Relaxed structures: Cmcm ZrSi2(010) on P-4m2 Ga2AsP(001) [zincblende (100)]

9 cells of ZrSi2(010) on 8 of Ga2AsP(001), with [100] along [110]; the film is strained by +0.7% and +0.2% in the plane and −0.1% along its normal. The learned potential PET-MAD placed the film on the substrate, for up to three pairs of terminations. DFT then relaxed up to 6 Å on each side of the interface, with the rest of the substrate held and the rest of the film rigid, and the same atoms of each slab alone.

The interface (32 As, 64 Ga, 32 P, 72 Si and 36 Zr atoms), relaxed in r2SCAN+rVV10:
236
Lattice="7.8245 7.8245 0 -7.8245 7.8245 0 0 0 48" pbc="T T F"
Ga -1.956 3.915 6.665
Ga -5.868 7.827 6.665
Ga 1.956 7.827 6.665
Ga -1.956 11.74 6.665
As 0.32 3.918 6.778
As 3.591 3.916 6.784
As -3.592 7.83 6.778
As -0.322 7.828 6.784
As 4.232 7.83 6.778
As 7.503 7.828 6.784
As 0.32 11.743 6.778
As 3.591 11.741 6.784
Ga -0.001 1.961 8.306
Ga -3.913 5.873 8.306
Ga 0.001 5.872 8.31
Ga 3.911 5.873 8.306
Ga -3.911 9.784 8.31
Ga -0.001 9.785 8.306
Ga 3.913 9.784 8.31
Ga 0.001 13.697 8.31
P -1.954 1.963 9.683
P -5.866 5.875 9.683
P -1.957 5.862 9.683
P 1.959 5.875 9.683
P -5.869 9.774 9.683
P -1.954 9.788 9.683
P 1.955 9.774 9.683
P -1.957 13.686 9.683
Ga -1.956 3.912 11.014
Ga 1.956 3.912 11.014
Ga -5.868 7.824 11.014
Ga -1.956 7.824 11.014
Ga 1.956 7.824 11.014
Ga 5.868 7.824 11.014
Ga -1.956 11.737 11.014
Ga 1.956 11.737 11.014
As 0 0 12.453
As -3.912 3.912 12.453
As 0 3.912 12.453
As 3.912 3.912 12.453
As -3.912 7.824 12.453
As 0 7.824 12.453
As 3.912 7.824 12.453
As 0 11.737 12.453
Ga 0 1.956 13.892
Ga -3.912 5.868 13.892
Ga 0 5.868 13.892
Ga 3.912 5.868 13.892
Ga -3.912 9.781 13.892
Ga 0 9.781 13.892
Ga 3.912 9.781 13.892
Ga 0 13.693 13.892
P -1.956 1.956 15.234
P 1.956 1.956 15.234
P -5.868 5.868 15.234
P -1.956 5.868 15.234
P 1.956 5.868 15.234
P 5.868 5.868 15.234
P -1.956 9.781 15.234
P 1.956 9.781 15.234
Ga -1.956 3.912 16.575
Ga 1.956 3.912 16.575
Ga -5.868 7.824 16.575
Ga -1.956 7.824 16.575
Ga 1.956 7.824 16.575
Ga 5.868 7.824 16.575
Ga -1.956 11.737 16.575
Ga 1.956 11.737 16.575
As 0 0 18.014
As -3.912 3.912 18.014
As 0 3.912 18.014
As 3.912 3.912 18.014
As -3.912 7.824 18.014
As 0 7.824 18.014
As 3.912 7.824 18.014
As 0 11.737 18.014
Ga 0 1.956 19.453
Ga -3.912 5.868 19.453
Ga 0 5.868 19.453
Ga 3.912 5.868 19.453
Ga -3.912 9.781 19.453
Ga 0 9.781 19.453
Ga 3.912 9.781 19.453
Ga 0 13.693 19.453
P -1.956 1.956 20.795
P 1.956 1.956 20.795
P -5.868 5.868 20.795
P -1.956 5.868 20.795
P 1.956 5.868 20.795
P 5.868 5.868 20.795
P -1.956 9.781 20.795
P 1.956 9.781 20.795
Ga -1.966 3.893 22.143
Ga 2.01 3.932 22.091
Ga -5.885 7.829 22.116
Ga -1.941 7.821 22.131
Ga 1.905 7.82 22.114
Ga 5.83 7.816 22.107
Ga -1.945 11.742 22.182
Ga 1.972 11.735 22.16
As 0.064 3.916 23.472
As 3.859 7.719 23.495
As -3.92 7.825 23.53
As 7.782 7.8 23.525
As 3.897 3.933 23.625
As -0.006 7.88 23.608
As 3.909 11.586 23.645
As 0.033 11.792 23.635
Ga 0.212 1.936 24.887
Ga -3.882 5.833 24.915
Ga 0.046 5.85 24.947
Ga -3.902 9.765 25.02
Ga 3.97 5.896 25.111
Ga 3.776 9.518 25.081
Ga -0.02 9.845 25.099
Ga 0.002 13.77 25.093
P -1.923 5.853 26.263
P -1.993 10.19 26.313
P -5.783 9.217 26.364
P -5.84 5.943 26.478
P 1.948 5.888 26.465
P 5.92 6.344 26.461
P 1.835 9.421 26.5
Ga 5.476 8.896 26.744
P -0.876 2.998 26.783
Ga 1.487 3.624 26.871
Ga -2.303 7.945 27.039
Ga 3.05 11.772 26.993
Zr -2.153 4.569 28.604
Zr -4.815 7.333 28.626
Zr 0.542 7.276 28.593
Zr 0.482 12.521 28.699
Zr 0.485 2.043 28.837
Zr 3.065 9.836 28.833
Zr 3.035 4.709 28.893
Zr 5.679 7.205 28.944
Zr -2.134 9.869 28.912
Si 0.453 4.678 29.484
Si -2.146 7.237 29.457
Si 5.663 9.83 29.493
Si -4.726 9.922 29.481
Si 0.447 9.897 29.471
Si -2.154 12.443 29.527
Si 3.087 12.503 29.505
Si 0.436 15.084 29.498
Si 3.079 7.263 29.565
Si -0.854 5.969 31.002
Si -3.451 8.543 31.01
Si 1.733 8.573 31.026
Si 4.369 11.194 31.03
Si 1.757 13.795 30.993
Si 1.768 3.373 31.051
Si 4.366 5.938 31.107
Si 6.972 8.574 31.079
Si -0.832 11.175 31.082
Zr 1.76 11.186 31.847
Zr -0.846 3.386 31.862
Zr -3.459 5.96 31.863
Zr 1.739 5.975 31.861
Zr -6.066 8.559 31.859
Zr -0.85 8.564 31.86
Zr 4.354 8.569 31.868
Zr -3.45 11.165 31.881
Zr -0.833 13.786 31.87
Si 0.454 2.05 33.99
Si -2.154 4.658 33.99
Si 0.456 4.659 33.991
Si 3.062 4.658 33.99
Si -4.763 7.266 33.99
Si -2.152 7.267 33.991
Si 0.454 7.266 33.99
Si 3.064 7.267 33.991
Si 5.67 7.266 33.99
Si -4.76 9.875 33.991
Si -2.154 9.874 33.99
Si 0.456 9.875 33.991
Si 3.062 9.874 33.99
Si 5.673 9.875 33.991
Si -2.152 12.483 33.991
Si 0.454 12.482 33.99
Si 3.064 12.483 33.991
Si 0.456 15.092 33.991
Zr 1.756 3.354 36.126
Zr -0.852 5.962 36.126
Zr 4.364 5.962 36.126
Zr -3.46 8.57 36.126
Zr 1.756 8.57 36.126
Zr 6.973 8.57 36.126
Zr -0.852 11.178 36.126
Zr 4.364 11.178 36.126
Zr 1.756 13.787 36.126
Si -0.85 3.353 36.92
Si -3.459 5.961 36.92
Si 1.758 5.961 36.92
Si -6.067 8.569 36.92
Si -0.85 8.569 36.92
Si 4.366 8.569 36.92
Si -3.459 11.177 36.92
Si 1.758 11.177 36.92
Si -0.85 13.785 36.92
Si 0.452 2.053 38.473
Si -2.156 4.661 38.473
Si 3.06 4.661 38.473
Si -4.764 7.269 38.473
Si 0.452 7.269 38.473
Si 5.668 7.269 38.473
Si -2.156 9.877 38.473
Si 3.06 9.877 38.473
Si 0.452 12.485 38.473
Zr 0.451 4.658 39.214
Zr -2.157 7.266 39.214
Zr 3.059 7.266 39.214
Zr -4.765 9.875 39.214
Zr 0.451 9.875 39.214
Zr 5.667 9.875 39.214
Zr -2.157 12.483 39.214
Zr 3.059 12.483 39.214
Zr 0.451 15.091 39.214
Si -0.847 3.349 41.381
Si 1.756 3.36 41.383
Si -3.455 5.957 41.381
Si -0.852 5.968 41.383
Si 1.761 5.957 41.381
Si 4.364 5.968 41.383
Si -6.063 8.565 41.381
Si -3.46 8.577 41.383
Si -0.847 8.565 41.381
Si 1.756 8.577 41.383
Si 4.37 8.565 41.381
Si 6.973 8.577 41.383
Si -3.455 11.173 41.381
Si -0.852 11.185 41.383
Si 1.762 11.173 41.381
Si 4.364 11.185 41.383
Si -0.847 13.781 41.381
Si 1.756 13.793 41.383

The strained slab of Cmcm ZrSi2(010) alone (72 Si and 36 Zr atoms), relaxed in r2SCAN+rVV10:
108
Lattice="7.8245 7.8245 0 -7.8245 7.8245 0 0 0 25.6" pbc="T T F"
Zr 0.465 2.014 6.545
Zr -2.145 4.621 6.546
Zr 3.073 4.623 6.546
Zr -4.753 7.23 6.546
Zr 0.464 7.23 6.545
Zr 5.68 7.229 6.546
Zr -2.144 9.838 6.545
Zr 3.073 9.839 6.546
Zr 0.465 12.447 6.546
Si 0.464 4.622 6.937
Si -2.143 7.231 6.936
Si 3.072 7.231 6.945
Si -4.752 9.838 6.938
Si 0.464 9.838 6.927
Si 5.681 9.838 6.937
Si -2.143 12.446 6.946
Si 0.464 15.055 6.929
Si 3.072 12.447 6.955
Si 1.769 3.319 8.619
Si -0.84 5.926 8.619
Si 4.376 5.926 8.622
Si -3.448 8.534 8.619
Si 1.767 8.537 8.619
Si 6.985 8.533 8.618
Si -0.837 11.14 8.619
Si 4.379 11.141 8.623
Si 1.766 13.754 8.621
Zr -0.839 3.317 9.5
Zr -3.448 5.926 9.5
Zr 1.768 5.927 9.5
Zr -6.056 8.535 9.501
Zr -0.84 8.534 9.501
Zr 4.377 8.534 9.5
Zr -3.447 11.142 9.5
Zr 1.77 11.143 9.5
Zr -0.84 13.75 9.501
Si 0.463 2.013 11.618
Si -2.145 4.621 11.618
Si 0.466 4.622 11.619
Si 3.071 4.621 11.618
Si -4.753 7.229 11.618
Si -2.142 7.23 11.619
Si 0.463 7.229 11.618
Si 3.074 7.23 11.619
Si 5.68 7.229 11.618
Si -4.751 9.838 11.619
Si -2.145 9.837 11.618
Si 0.466 9.838 11.619
Si 3.072 9.837 11.618
Si 5.682 9.838 11.619
Si -2.142 12.447 11.619
Si 0.463 12.445 11.618
Si 3.074 12.447 11.619
Si 0.466 15.055 11.619
Zr 1.766 3.317 13.754
Zr -0.842 5.925 13.754
Zr 4.374 5.925 13.754
Zr -3.451 8.533 13.754
Zr 1.766 8.533 13.754
Zr 6.982 8.533 13.754
Zr -0.842 11.142 13.754
Zr 4.374 11.142 13.754
Zr 1.766 13.75 13.754
Si -0.841 3.316 14.548
Si -3.449 5.924 14.548
Si 1.767 5.924 14.548
Si -6.057 8.532 14.548
Si -0.841 8.532 14.548
Si 4.375 8.532 14.548
Si -3.449 11.14 14.548
Si 1.767 11.14 14.548
Si -0.841 13.748 14.548
Si 0.461 2.016 16.101
Si -2.147 4.624 16.101
Si 3.07 4.624 16.101
Si -4.755 7.232 16.101
Si 0.461 7.232 16.101
Si 5.678 7.232 16.101
Si -2.147 9.841 16.101
Si 3.07 9.841 16.101
Si 0.461 12.449 16.101
Zr 0.46 4.621 16.842
Zr -2.148 7.23 16.842
Zr 3.068 7.23 16.842
Zr -4.756 9.838 16.842
Zr 0.46 9.838 16.842
Zr 5.677 9.838 16.842
Zr -2.148 12.446 16.842
Zr 3.068 12.446 16.842
Zr 0.46 15.054 16.842
Si -0.837 3.312 19.009
Si 1.766 3.323 19.011
Si -3.445 5.92 19.009
Si -0.842 5.932 19.011
Si 1.771 5.92 19.009
Si 4.374 5.932 19.011
Si -6.053 8.528 19.009
Si -3.45 8.54 19.011
Si -0.837 8.528 19.009
Si 1.766 8.54 19.011
Si 4.379 8.528 19.009
Si 6.982 8.54 19.011
Si -3.445 11.136 19.009
Si -0.842 11.148 19.011
Si 1.771 11.136 19.009
Si 4.374 11.148 19.011
Si -0.837 13.744 19.009
Si 1.766 13.756 19.011

The interface (32 As, 64 Ga, 32 P, 72 Si and 36 Zr atoms), relaxed in r2SCAN+rVV10:
236
Lattice="7.8245 7.8245 0 -7.8245 7.8245 0 0 0 48" pbc="T T F"
Ga -0.003 5.868 6.642
Ga -3.915 9.78 6.642
Ga 3.91 9.78 6.642
Ga -0.003 13.692 6.642
P -1.734 1.958 6.756
P 1.727 1.96 6.759
P -5.646 5.87 6.756
P -2.185 5.872 6.759
P 2.179 5.87 6.756
P 5.64 5.872 6.759
P -1.734 9.783 6.756
P 1.727 9.784 6.759
Ga -1.958 3.914 8.185
Ga 1.952 3.914 8.188
Ga -5.87 7.826 8.185
Ga -1.961 7.826 8.188
Ga 1.954 7.826 8.185
Ga 5.864 7.826 8.188
Ga -1.958 11.738 8.185
Ga 1.952 11.738 8.188
As -0.003 0.003 9.648
As -3.915 3.915 9.648
As -0.002 3.91 9.649
As 3.909 3.915 9.648
As -3.914 7.822 9.649
As -0.003 7.827 9.648
As 3.91 7.822 9.649
As -0.002 11.735 9.649
Ga 0 1.956 11.072
Ga -3.912 5.868 11.072
Ga 0 5.868 11.072
Ga 3.912 5.868 11.072
Ga -3.912 9.781 11.072
Ga 0 9.781 11.072
Ga 3.912 9.781 11.072
Ga 0 13.693 11.072
P -1.956 1.956 12.414
P 1.956 1.956 12.414
P -5.868 5.868 12.414
P -1.956 5.868 12.414
P 1.956 5.868 12.414
P 5.868 5.868 12.414
P -1.956 9.781 12.414
P 1.956 9.781 12.414
Ga -1.956 3.912 13.755
Ga 1.956 3.912 13.755
Ga -5.868 7.824 13.755
Ga -1.956 7.824 13.755
Ga 1.956 7.824 13.755
Ga 5.868 7.824 13.755
Ga -1.956 11.737 13.755
Ga 1.956 11.737 13.755
As 0 0 15.195
As -3.912 3.912 15.195
As 0 3.912 15.195
As 3.912 3.912 15.195
As -3.912 7.824 15.195
As 0 7.824 15.195
As 3.912 7.824 15.195
As 0 11.737 15.195
Ga 0 1.956 16.634
Ga -3.912 5.868 16.634
Ga 0 5.868 16.634
Ga 3.912 5.868 16.634
Ga -3.912 9.781 16.634
Ga 0 9.781 16.634
Ga 3.912 9.781 16.634
Ga 0 13.693 16.634
P -1.956 1.956 17.975
P 1.956 1.956 17.975
P -5.868 5.868 17.975
P -1.956 5.868 17.975
P 1.956 5.868 17.975
P 5.868 5.868 17.975
P -1.956 9.781 17.975
P 1.956 9.781 17.975
Ga -1.956 3.912 19.317
Ga 1.956 3.912 19.317
Ga -5.868 7.824 19.317
Ga -1.956 7.824 19.317
Ga 1.956 7.824 19.317
Ga 5.868 7.824 19.317
Ga -1.956 11.737 19.317
Ga 1.956 11.737 19.317
As 0 0 20.756
As -3.912 3.912 20.756
As 0 3.912 20.756
As 3.912 3.912 20.756
As -3.912 7.824 20.756
As 0 7.824 20.756
As 3.912 7.824 20.756
As 0 11.737 20.756
Ga -3.877 5.85 22.146
Ga -0.049 1.965 22.155
Ga 0.008 5.863 22.231
Ga 3.925 5.872 22.214
Ga -3.925 9.77 22.18
Ga 0 9.78 22.189
Ga 3.846 9.783 22.172
Ga -0.015 13.709 22.203
P -2.016 2.048 23.438
P -5.813 5.851 23.446
P 1.898 1.946 23.478
P -1.963 9.753 23.512
P -1.989 5.836 23.566
P 1.984 5.823 23.586
P 5.862 5.985 23.6
P 1.93 9.716 23.565
Ga -5.692 7.823 24.768
Ga 1.998 11.729 24.814
Ga -1.964 11.754 24.793
Ga 1.942 3.832 24.896
Ga -1.924 3.88 24.938
Ga -1.949 7.787 24.903
Ga 5.792 8.059 24.904
Ga 1.91 7.76 24.988
As 0.016 11.706 26.242
As -0.048 7.187 26.322
As -3.853 8.431 26.347
As 0.046 3.577 26.427
As 3.808 8.255 26.45
As -3.915 11.602 26.396
As 3.892 11.586 26.433
Ga -0.573 0.898 26.736
As 0.96 14.547 26.712
Ga -4.416 6.115 26.893
Ga 5.01 5.813 27.036
Ga -0.526 9.56 27.06
Zr 2.347 5.073 28.714
Zr -2.916 10.265 28.7
Zr 2.382 10.289 28.652
Zr -0.318 12.996 28.679
Zr -0.256 2.542 28.925
Zr -2.902 5.06 28.942
Zr -5.476 7.713 28.868
Zr 4.936 7.735 28.892
Zr -0.273 7.711 28.98
Si 2.335 2.504 29.531
Si 4.912 5.072 29.539
Si -2.864 7.673 29.544
Si 2.314 7.69 29.488
Si 7.545 7.751 29.516
Si -0.241 10.342 29.507
Si 2.299 12.893 29.501
Si -0.279 5.133 29.554
Si 4.971 10.309 29.572
Si 3.608 11.599 31.045
Si 1.048 3.817 31.075
Si -1.582 6.396 31.147
Si 3.611 6.393 31.05
Si -4.167 9.03 31.065
Si 1.046 9.025 31.07
Si 6.267 9.002 31.122
Si -1.581 11.603 31.051
Si 1.006 14.203 31.051
Zr 1.053 1.194 31.901
Zr -1.583 3.797 31.908
Zr 3.645 3.794 31.892
Zr -4.212 6.392 31.897
Zr 1.032 6.417 31.919
Zr 6.22 6.374 31.889
Zr -1.564 9.021 31.893
Zr 3.634 9.005 31.898
Zr 1.024 11.617 31.894
Si -0.277 2.487 34.025
Si 2.333 2.488 34.026
Si -2.885 5.095 34.025
Si -0.275 5.096 34.026
Si 2.331 5.095 34.025
Si 4.941 5.096 34.026
Si -5.494 7.704 34.025
Si -2.883 7.705 34.026
Si -0.277 7.704 34.025
Si 2.333 7.705 34.026
Si 4.939 7.704 34.025
Si 7.55 7.705 34.026
Si -2.885 10.312 34.025
Si -0.275 10.313 34.026
Si 2.331 10.312 34.025
Si 4.941 10.313 34.026
Si -0.277 12.92 34.025
Si 2.333 12.921 34.026
Zr 1.025 3.791 36.161
Zr -1.583 6.4 36.161
Zr 3.633 6.4 36.161
Zr -4.191 9.008 36.161
Zr 1.025 9.008 36.161
Zr 6.242 9.008 36.161
Zr -1.583 11.616 36.161
Zr 3.633 11.616 36.161
Zr 1.025 14.224 36.161
Si 1.027 1.182 36.955
Si -1.581 3.79 36.955
Si 3.635 3.79 36.955
Si -4.189 6.398 36.955
Si 1.027 6.398 36.955
Si 6.243 6.398 36.955
Si -1.581 9.006 36.955
Si 3.635 9.006 36.955
Si 1.027 11.615 36.955
Si -0.279 2.49 38.508
Si -2.887 5.099 38.508
Si 2.329 5.099 38.508
Si -5.495 7.707 38.508
Si -0.279 7.707 38.508
Si 4.937 7.707 38.508
Si -2.887 10.315 38.508
Si 2.329 10.315 38.508
Si -0.279 12.923 38.508
Zr 2.328 2.488 39.249
Zr -0.28 5.096 39.249
Zr 4.936 5.096 39.249
Zr -2.888 7.704 39.249
Zr 2.328 7.704 39.249
Zr 7.544 7.704 39.249
Zr -0.28 10.312 39.249
Zr 4.936 10.312 39.249
Zr 2.328 12.92 39.249
Si 1.03 1.178 41.416
Si -1.578 3.786 41.416
Si 1.025 3.798 41.418
Si 3.639 3.786 41.416
Si -4.186 6.394 41.416
Si -1.583 6.406 41.418
Si 1.03 6.394 41.416
Si 3.633 6.406 41.418
Si 6.247 6.394 41.416
Si -4.191 9.014 41.418
Si -1.578 9.002 41.416
Si 1.025 9.014 41.418
Si 3.639 9.002 41.416
Si 6.242 9.014 41.418
Si -1.583 11.622 41.418
Si 1.03 11.611 41.416
Si 3.633 11.622 41.418
Si 1.025 14.23 41.418

The interface (32 As, 64 Ga, 32 P, 72 Si and 36 Zr atoms), relaxed in r2SCAN+rVV10:
236
Lattice="7.8245 7.8245 0 -7.8245 7.8245 0 0 0 48" pbc="T T F"
Ga -1.956 3.915 6.576
Ga -5.868 7.827 6.576
Ga 1.956 7.827 6.576
Ga -1.956 11.74 6.576
As 0.32 3.918 6.689
As 3.591 3.916 6.695
As -3.592 7.83 6.689
As -0.322 7.828 6.695
As 4.232 7.83 6.689
As 7.503 7.828 6.695
As 0.32 11.743 6.689
As 3.591 11.741 6.695
Ga -0.001 1.961 8.217
Ga -3.913 5.873 8.217
Ga 0.001 5.872 8.221
Ga 3.911 5.873 8.217
Ga -3.911 9.784 8.221
Ga -0.001 9.785 8.217
Ga 3.913 9.784 8.221
Ga 0.001 13.697 8.221
P -1.954 1.963 9.594
P -5.866 5.875 9.594
P -1.957 5.862 9.595
P 1.959 5.875 9.594
P -5.869 9.774 9.595
P -1.954 9.788 9.594
P 1.955 9.774 9.595
P -1.957 13.686 9.595
Ga -1.956 3.912 10.925
Ga 1.956 3.912 10.925
Ga -5.868 7.824 10.925
Ga -1.956 7.824 10.925
Ga 1.956 7.824 10.925
Ga 5.868 7.824 10.925
Ga -1.956 11.737 10.925
Ga 1.956 11.737 10.925
As 0 0 12.364
As -3.912 3.912 12.364
As 0 3.912 12.364
As 3.912 3.912 12.364
As -3.912 7.824 12.364
As 0 7.824 12.364
As 3.912 7.824 12.364
As 0 11.737 12.364
Ga 0 1.956 13.803
Ga -3.912 5.868 13.803
Ga 0 5.868 13.803
Ga 3.912 5.868 13.803
Ga -3.912 9.781 13.803
Ga 0 9.781 13.803
Ga 3.912 9.781 13.803
Ga 0 13.693 13.803
P -1.956 1.956 15.145
P 1.956 1.956 15.145
P -5.868 5.868 15.145
P -1.956 5.868 15.145
P 1.956 5.868 15.145
P 5.868 5.868 15.145
P -1.956 9.781 15.145
P 1.956 9.781 15.145
Ga -1.956 3.912 16.486
Ga 1.956 3.912 16.486
Ga -5.868 7.824 16.486
Ga -1.956 7.824 16.486
Ga 1.956 7.824 16.486
Ga 5.868 7.824 16.486
Ga -1.956 11.737 16.486
Ga 1.956 11.737 16.486
As 0 0 17.925
As -3.912 3.912 17.925
As 0 3.912 17.925
As 3.912 3.912 17.925
As -3.912 7.824 17.925
As 0 7.824 17.925
As 3.912 7.824 17.925
As 0 11.737 17.925
Ga 0 1.956 19.364
Ga -3.912 5.868 19.364
Ga 0 5.868 19.364
Ga 3.912 5.868 19.364
Ga -3.912 9.781 19.364
Ga 0 9.781 19.364
Ga 3.912 9.781 19.364
Ga 0 13.693 19.364
P -1.956 1.956 20.706
P 1.956 1.956 20.706
P -5.868 5.868 20.706
P -1.956 5.868 20.706
P 1.956 5.868 20.706
P 5.868 5.868 20.706
P -1.956 9.781 20.706
P 1.956 9.781 20.706
Ga 1.956 3.902 22.038
Ga -5.874 7.837 22.047
Ga -1.961 7.842 22.021
Ga 1.951 11.723 22.033
Ga -1.953 3.899 22.05
Ga 1.999 7.843 22.055
Ga 5.819 7.84 22.051
Ga -1.992 11.729 22.052
As -0.036 0.071 23.432
As 0.008 7.927 23.415
As -0.021 11.779 23.436
As 0.019 3.921 23.463
As -3.895 7.874 23.482
As 3.899 11.6 23.49
As -3.946 11.676 23.538
As 3.912 7.811 23.59
Ga -3.931 5.818 24.762
Ga 0.036 5.963 24.772
Ga -0.115 13.754 24.821
Ga -0.01 9.858 24.896
Ga 0.049 1.976 24.951
Ga 3.866 5.784 25.015
Ga -3.967 9.774 25.101
Ga 3.981 9.747 25.189
P -1.925 5.807 26.042
P -5.948 6.263 26.021
P 1.831 6.13 26.279
P -1.924 13.551 26.307
P -1.822 9.909 26.41
P 1.808 9.903 26.389
P -1.721 2.211 26.48
P -5.933 9.631 26.48
Ga 4.893 7.713 26.946
Ga -2.732 7.763 26.941
Ga 2.681 12.097 26.919
Ga 1.605 4.015 27.056
Si -1.337 5.99 28.265
Si 1.379 8.701 28.299
Si -1.371 11.214 28.268
Si 1.321 13.869 28.251
Si 6.559 8.745 28.398
Si 3.92 11.232 28.802
Si 3.906 6.066 28.862
Si -3.936 8.614 28.875
Zr 1.309 6.096 29.117
Zr -1.312 13.82 29.101
Zr -1.328 3.415 29.245
Zr -3.924 6.012 29.224
Zr -6.524 8.642 29.25
Zr -1.246 8.682 29.233
Zr -3.887 11.243 29.349
Zr 1.245 11.2 29.257
Si 1.294 3.447 29.399
Zr 3.909 8.648 29.366
Si -2.605 7.348 31.345
Si 0.008 7.328 31.341
Si -0.026 12.568 31.342
Si -0.01 15.132 31.335
Si -0.027 2.079 31.397
Si -2.621 4.736 31.375
Si -0.01 4.744 31.364
Si 2.613 4.737 31.396
Si -5.242 7.311 31.375
Si 2.586 7.334 31.374
Si 5.233 7.321 31.368
Si -5.207 9.902 31.428
Si -2.583 9.938 31.399
Si -0.006 9.948 31.363
Si 2.572 9.97 31.411
Si 5.215 9.966 31.403
Si 2.593 12.538 31.358
Si -2.572 12.562 31.365
Zr 1.3 3.419 33.532
Zr -1.308 6.028 33.532
Zr 3.908 6.028 33.532
Zr -3.917 8.636 33.532
Zr 1.3 8.636 33.532
Zr 6.516 8.636 33.532
Zr -1.308 11.244 33.532
Zr 3.908 11.244 33.532
Zr 1.3 13.852 33.532
Si -1.307 3.418 34.326
Si -3.915 6.026 34.326
Si 1.301 6.026 34.326
Si -6.523 8.634 34.326
Si -1.307 8.634 34.326
Si 3.909 8.634 34.326
Si -3.915 11.243 34.326
Si 1.301 11.243 34.326
Si -1.307 13.851 34.326
Si -0.001 2.117 35.863
Si -2.609 4.725 35.863
Si 2.607 4.725 35.863
Si -5.217 7.333 35.863
Si -0.001 7.333 35.863
Si 5.215 7.333 35.863
Si -2.609 9.942 35.863
Si 2.607 9.942 35.863
Si -0.001 12.55 35.863
Zr -0.002 4.725 36.659
Zr -2.61 7.334 36.659
Zr 2.606 7.334 36.659
Zr -5.219 9.942 36.659
Zr -0.002 9.942 36.659
Zr 5.214 9.942 36.659
Zr -2.61 12.55 36.659
Zr 2.606 12.55 36.659
Zr -0.002 15.158 36.659
Si -1.306 3.425 38.807
Si 1.303 3.422 38.806
Si -3.914 6.033 38.807
Si -1.305 6.03 38.806
Si 1.302 6.033 38.807
Si 3.912 6.03 38.806
Si -6.522 8.641 38.807
Si -3.913 8.638 38.806
Si -1.306 8.641 38.807
Si 1.303 8.638 38.806
Si 3.91 8.641 38.807
Si 6.52 8.638 38.806
Si -3.914 11.249 38.807
Si -1.305 11.246 38.806
Si 1.302 11.249 38.807
Si 3.912 11.246 38.806
Si -1.306 13.857 38.807
Si 1.303 13.854 38.806
Zr -0.006 2.116 40.92
Zr -2.614 4.724 40.92
Zr 2.602 4.724 40.92
Zr -5.222 7.333 40.92
Zr -0.006 7.333 40.92
Zr 5.21 7.333 40.92
Zr -2.614 9.941 40.92
Zr 2.602 9.941 40.92
Zr -0.006 12.549 40.92
Si -0.007 4.724 41.492
Si -2.615 7.332 41.492
Si 2.601 7.332 41.492
Si -5.223 9.94 41.492
Si -0.007 9.94 41.492
Si 5.209 9.94 41.492
Si -2.615 12.548 41.492
Si 2.601 12.548 41.492
Si -0.007 15.156 41.492

The strained slab of Cmcm ZrSi2(010) alone (72 Si and 36 Zr atoms), relaxed in r2SCAN+rVV10:
108
Lattice="7.8245 7.8245 0 -7.8245 7.8245 0 0 0 25.92" pbc="T T F"
Si 1.245 3.533 6.601
Si -1.363 6.141 6.601
Si 3.853 6.141 6.601
Si -3.971 8.749 6.601
Si 1.245 8.749 6.601
Si 6.462 8.749 6.601
Si -1.363 11.358 6.601
Si 3.853 11.358 6.601
Si 1.245 13.966 6.601
Zr -1.363 3.533 7.134
Zr -3.971 6.141 7.134
Zr 1.245 6.141 7.134
Zr -6.579 8.749 7.134
Zr -1.363 8.749 7.134
Zr 3.853 8.749 7.134
Zr -3.971 11.357 7.134
Zr 1.245 11.357 7.134
Zr -1.363 13.966 7.134
Si -0.059 2.229 9.258
Si -2.667 4.837 9.258
Si -0.059 4.838 9.253
Si 2.549 4.837 9.258
Si -5.275 7.445 9.258
Si -2.667 7.446 9.253
Si -0.059 7.445 9.258
Si 2.549 7.446 9.253
Si 5.157 7.445 9.258
Si -5.275 10.054 9.253
Si -2.667 10.053 9.258
Si -0.059 10.054 9.253
Si 2.549 10.053 9.258
Si 5.157 10.054 9.253
Si -2.667 12.662 9.253
Si -0.059 12.662 9.258
Si 2.549 12.662 9.253
Si -0.059 15.27 9.253
Zr 1.245 3.533 11.397
Zr -1.363 6.141 11.397
Zr 3.854 6.141 11.397
Zr -3.971 8.75 11.397
Zr 1.245 8.75 11.397
Zr 6.462 8.75 11.397
Zr -1.363 11.358 11.397
Zr 3.854 11.358 11.397
Zr 1.245 13.966 11.397
Si -1.361 3.532 12.192
Si -3.969 6.14 12.192
Si 1.247 6.14 12.192
Si -6.578 8.748 12.192
Si -1.361 8.748 12.192
Si 3.855 8.748 12.192
Si -3.969 11.356 12.192
Si 1.247 11.356 12.192
Si -1.361 13.964 12.192
Si -0.055 2.231 13.729
Si -2.664 4.839 13.729
Si 2.553 4.839 13.729
Si -5.272 7.447 13.729
Si -0.056 7.447 13.729
Si 5.161 7.447 13.729
Si -2.664 10.055 13.729
Si 2.553 10.055 13.729
Si -0.055 12.664 13.729
Zr -0.057 4.839 14.524
Zr -2.665 7.447 14.524
Zr 2.552 7.447 14.524
Zr -5.273 10.056 14.524
Zr -0.057 10.056 14.524
Zr 5.16 10.056 14.524
Zr -2.665 12.664 14.524
Zr 2.551 12.664 14.524
Zr -0.057 15.272 14.524
Si -1.36 3.538 16.673
Si 1.249 3.535 16.672
Si -3.969 6.146 16.673
Si -1.359 6.144 16.672
Si 1.248 6.146 16.673
Si 3.857 6.144 16.672
Si -6.577 8.755 16.673
Si -3.967 8.752 16.672
Si -1.361 8.755 16.673
Si 1.249 8.752 16.672
Si 3.856 8.755 16.673
Si 6.465 8.752 16.672
Si -3.969 11.363 16.673
Si -1.359 11.36 16.672
Si 1.248 11.363 16.673
Si 3.857 11.36 16.672
Si -1.361 13.971 16.673
Si 1.249 13.968 16.672
Zr -0.061 2.23 18.786
Zr -2.669 4.838 18.786
Zr 2.548 4.838 18.786
Zr -5.277 7.446 18.786
Zr -0.061 7.446 18.786
Zr 5.156 7.446 18.786
Zr -2.669 10.055 18.786
Zr 2.548 10.055 18.786
Zr -0.06 12.663 18.786
Si -0.061 4.838 19.358
Si -2.67 7.446 19.358
Si 2.547 7.446 19.358
Si -5.278 10.054 19.358
Si -0.061 10.054 19.358
Si 5.155 10.054 19.358
Si -2.67 12.662 19.358
Si 2.547 12.662 19.358
Si -0.061 15.27 19.358
